Relaxed structures: P-3m1 Ta2C(01-11) on Fd-3m C(100)

4 cells of Ta2C(01-11) on 11 of C(100), with [1-213] along [01-3]; the film is strained by +3.6% and −3.6% in the plane and +0.5% along its normal. The learned potential PET-MAD placed the film on the substrate, for up to three pairs of terminations. DFT then relaxed up to 6 Å on each side of the interface, with the rest of the substrate held and the rest of the film rigid, and the same atoms of each slab alone.

The interface (196 C, 22 H and 40 Ta atoms), relaxed in r2SCAN+rVV10:
258
Lattice="2.5165 5.0329 0 -10.0658 7.5494 0 0 0 40.32" pbc="T T F"
H -0.246 1.26 7.334
H -2.762 3.776 7.334
H -0.246 3.776 7.334
H -7.795 6.293 7.334
H -5.279 6.293 7.334
H -2.762 6.293 7.334
H -0.246 6.292 7.334
H -7.795 8.809 7.334
H -5.279 8.809 7.334
H -2.762 8.809 7.334
H -7.795 11.325 7.334
H -1.362 1.256 8.099
H -3.878 3.772 8.099
H -1.362 3.772 8.099
H 1.155 3.772 8.099
H -6.395 6.288 8.099
H -3.878 6.288 8.099
H -1.362 6.288 8.099
H -8.911 8.805 8.099
H -6.395 8.805 8.099
H -3.878 8.805 8.099
H -6.395 11.321 8.099
C 0.149 1.259 8.351
C -4.884 3.776 8.351
C -2.368 3.775 8.351
C 0.149 3.775 8.351
C -7.401 6.292 8.351
C -4.884 6.292 8.351
C -2.368 6.292 8.351
C 0.148 6.292 8.351
C -7.401 8.808 8.351
C -4.884 8.808 8.351
C -7.401 11.325 8.351
C -2.522 2.517 9.186
C -0.005 2.517 9.186
C -5.038 5.034 9.186
C -2.522 5.034 9.186
C -0.005 5.033 9.186
C 2.511 5.034 9.186
C -5.038 7.55 9.186
C -7.554 7.55 9.186
C -2.522 7.55 9.186
C -7.555 10.066 9.186
C -5.038 10.066 9.186
C -1.26 2.517 10.085
C 1.256 2.517 10.085
C -6.293 5.033 10.085
C -3.776 5.033 10.085
C -1.26 5.033 10.085
C 1.257 5.033 10.085
C -8.809 7.55 10.085
C -6.293 7.55 10.085
C -3.776 7.55 10.085
C -1.26 7.55 10.085
C -6.293 10.066 10.085
C -1.258 1.258 10.968
C -3.774 3.775 10.968
C -1.258 3.775 10.968
C 1.259 3.774 10.968
C -6.291 6.291 10.968
C -3.774 6.291 10.968
C -1.258 6.291 10.968
C -8.807 8.807 10.968
C -6.291 8.807 10.968
C -3.774 8.807 10.968
C -6.291 11.324 10.968
C 0 1.258 11.856
C -5.033 3.774 11.856
C -2.517 3.774 11.856
C 0 3.774 11.856
C -7.55 6.291 11.856
C -5.033 6.291 11.856
C -2.517 6.291 11.856
C 0 6.291 11.856
C -7.55 8.807 11.856
C -5.033 8.807 11.856
C -7.55 11.324 11.856
C 0 0 12.742
C -2.517 2.517 12.742
C 0 2.516 12.742
C -5.033 5.033 12.742
C -2.517 5.033 12.742
C 0 5.033 12.742
C -7.549 7.549 12.742
C -5.033 7.549 12.742
C -2.517 7.549 12.742
C -7.549 10.066 12.742
C -5.033 10.066 12.742
C -1.258 2.517 13.632
C 1.258 2.516 13.632
C -6.291 5.033 13.632
C -3.775 5.033 13.632
C -1.258 5.033 13.632
C 1.258 5.033 13.632
C -8.808 7.549 13.632
C -6.291 7.549 13.632
C -3.775 7.549 13.632
C -1.258 7.549 13.632
C -6.291 10.066 13.632
C -1.258 1.258 14.521
C -3.775 3.775 14.521
C -1.258 3.775 14.521
C 1.258 3.775 14.521
C -6.291 6.291 14.521
C -3.775 6.291 14.521
C -1.258 6.291 14.521
C -8.808 8.808 14.521
C -6.291 8.808 14.521
C -3.775 8.808 14.521
C -6.291 11.324 14.521
C 0 1.258 15.411
C -5.033 3.775 15.411
C -2.517 3.775 15.411
C 0 3.775 15.411
C -7.549 6.291 15.411
C -5.033 6.291 15.411
C -2.517 6.291 15.411
C 0 6.291 15.411
C -7.549 8.808 15.411
C -5.033 8.808 15.411
C -7.549 11.324 15.411
C 0 0 16.301
C -2.517 2.517 16.301
C 0 2.516 16.301
C -5.033 5.033 16.301
C -2.517 5.033 16.301
C 0 5.033 16.301
C -7.549 7.549 16.301
C -5.033 7.549 16.301
C -2.517 7.549 16.301
C -7.549 10.066 16.301
C -5.033 10.066 16.301
C -1.258 2.517 17.191
C 1.258 2.516 17.191
C -6.291 5.033 17.191
C -3.775 5.033 17.191
C -1.258 5.033 17.191
C 1.258 5.033 17.191
C -8.808 7.549 17.191
C -6.291 7.549 17.191
C -3.775 7.549 17.191
C -1.258 7.549 17.191
C -6.291 10.066 17.191
C -1.256 1.257 18.058
C -3.778 3.785 18.1
C -1.259 3.779 18.063
C 1.259 3.778 18.059
C -6.292 6.279 18.094
C -3.774 6.288 18.118
C -1.261 6.304 18.081
C -8.809 8.805 18.062
C -6.29 8.802 18.074
C -3.772 8.793 18.102
C -6.295 11.327 18.067
C 0.002 1.231 18.942
C 0.001 3.759 18.921
C 0.004 6.319 18.927
C -7.55 8.823 18.934
C -7.55 11.349 18.95
C -2.505 3.807 18.97
C -7.56 6.271 18.954
C -5.046 6.274 19.033
C -2.509 6.292 19.029
C -5.037 8.766 18.991
C -2.526 8.802 19.032
C 0.014 5.044 19.739
C 0.004 2.439 19.798
C -2.479 2.585 19.823
C -7.569 7.563 19.784
C -7.56 10.132 19.806
C -0.01 0.008 19.887
C -5.049 5.022 19.949
C -2.475 5.034 19.932
C -2.494 7.535 19.941
C -5.067 9.994 19.854
C -5.07 7.522 19.956
C -1.222 2.499 20.713
C 1.261 2.524 20.675
C -1.13 5.032 20.747
C 1.19 5.049 20.689
C -8.771 7.571 20.74
C -6.338 10.08 20.722
C -6.378 4.994 20.839
C -6.418 7.566 20.784
C -1.179 7.553 20.783
C -3.761 4.997 20.878
C -3.799 7.53 20.914
C 0.882 3.777 21.403
C -1.624 1.27 21.543
C -0.756 3.713 21.533
C -0.764 6.299 21.532
C -8.43 8.856 21.547
C -5.916 11.331 21.488
C -6.814 6.305 21.62
C -6.797 8.839 21.599
C -3.646 3.705 21.756
C -3.806 6.226 21.797
C -3.847 8.795 21.753
Ta -5.152 4.742 23.242
C -3.279 6.008 23.205
C -6.538 6.463 23.215
Ta -2.04 4.194 23.27
Ta 0.932 3.418 23.407
Ta -6.041 10.364 23.368
Ta -1.384 7.039 23.526
Ta -4.718 7.677 23.578
Ta -7.903 8.224 23.616
C -7.293 12.058 23.593
Ta -0.922 1.192 23.703
C -0.207 5.192 23.685
Ta -3.448 5.634 25.527
Ta -6.602 6.206 25.56
Ta -0.33 4.984 25.724
C -4.751 7.378 25.747
Ta -7.222 11.872 25.719
C -1.607 6.775 25.775
C -7.901 7.974 25.818
C -0.991 1.08 25.862
Ta -2.275 2.873 26.039
Ta -2.91 8.537 25.977
Ta -6.069 9.135 26
Ta 0.863 2.205 26.061
Ta -1.031 0.796 27.969
Ta -1.66 6.458 27.969
Ta -4.806 7.087 27.969
Ta -7.951 7.716 27.969
C 0.808 1.947 28.186
C -2.337 2.576 28.186
C -2.967 8.238 28.186
C -6.112 8.867 28.186
Ta -0.498 3.728 28.404
Ta -3.644 4.357 28.404
Ta -4.273 10.02 28.404
Ta -7.418 10.649 28.404
Ta 0.746 1.684 30.354
Ta -2.4 2.313 30.354
Ta -3.029 7.975 30.354
Ta -6.175 8.604 30.354
C -0.555 3.462 30.563
C -3.701 4.091 30.563
C -4.33 9.753 30.563
C -7.476 10.383 30.563
Ta 1.288 4.615 30.719
Ta -1.857 5.244 30.719
Ta -5.003 5.873 30.719
Ta -8.148 6.502 30.719
Ta -0.595 3.298 32.661
Ta -3.741 3.927 32.661
Ta -4.37 9.589 32.661
Ta -7.516 10.218 32.661
C 1.249 4.415 32.996
C -1.896 5.044 32.996
C -5.042 5.673 32.996
Ta -0.056 6.117 32.977
C -8.187 6.303 32.996
Ta -3.202 6.746 32.977
Ta -6.347 7.375 32.977
Ta -9.493 8.005 32.977

The strained slab of P-3m1 Ta2C(01-11) alone (20 C and 40 Ta atoms), relaxed in r2SCAN+rVV10:
60
Lattice="2.5165 5.0329 0 -10.0658 7.5494 0 0 0 23.04" pbc="T T F"
Ta 1.058 3.732 6.699
Ta -2.087 4.361 6.699
Ta -5.233 4.99 6.699
C -0.242 5.472 6.669
C -3.388 6.102 6.668
C -6.534 6.731 6.668
C -9.679 7.36 6.669
Ta -5.862 10.652 6.699
Ta -0.915 1.546 7.041
Ta -1.544 7.208 7.041
Ta -4.689 7.837 7.041
Ta -7.835 8.466 7.041
Ta -0.283 5.205 8.959
Ta -3.428 5.834 8.959
Ta -6.574 6.463 8.959
Ta -7.203 12.125 8.959
C -0.958 1.327 9.16
C -1.587 6.989 9.16
C -4.733 7.618 9.16
C -7.878 8.247 9.16
Ta 0.886 2.48 9.374
Ta -2.259 3.109 9.374
Ta -2.888 8.772 9.374
Ta -6.034 9.401 9.374
Ta -1.011 1.036 11.303
Ta -1.64 6.698 11.303
Ta -4.786 7.327 11.303
Ta -7.931 7.956 11.303
C 0.828 2.187 11.52
C -2.318 2.816 11.52
C -2.947 8.478 11.52
C -6.093 9.107 11.52
Ta -0.478 3.968 11.738
Ta -3.624 4.597 11.738
Ta -6.77 5.226 11.738
Ta -7.399 10.889 11.738
Ta 0.765 1.924 13.688
Ta -2.38 2.553 13.688
Ta -3.01 8.215 13.688
Ta -6.155 8.844 13.688
C -0.536 3.702 13.897
C -3.681 4.331 13.897
C -4.31 9.993 13.897
C -7.456 10.623 13.897
Ta 1.308 4.855 14.053
Ta -1.838 5.484 14.053
Ta -4.983 6.113 14.053
Ta -8.129 6.742 14.053
Ta -0.576 3.538 15.995
Ta -3.721 4.167 15.995
Ta -4.35 9.829 15.995
Ta -7.496 10.458 15.995
C 1.269 4.655 16.33
C -1.877 5.284 16.33
C -5.022 5.913 16.33
Ta -0.036 6.357 16.311
C -8.168 6.543 16.33
Ta -3.182 6.986 16.311
Ta -6.328 7.615 16.311
Ta -9.473 8.244 16.311
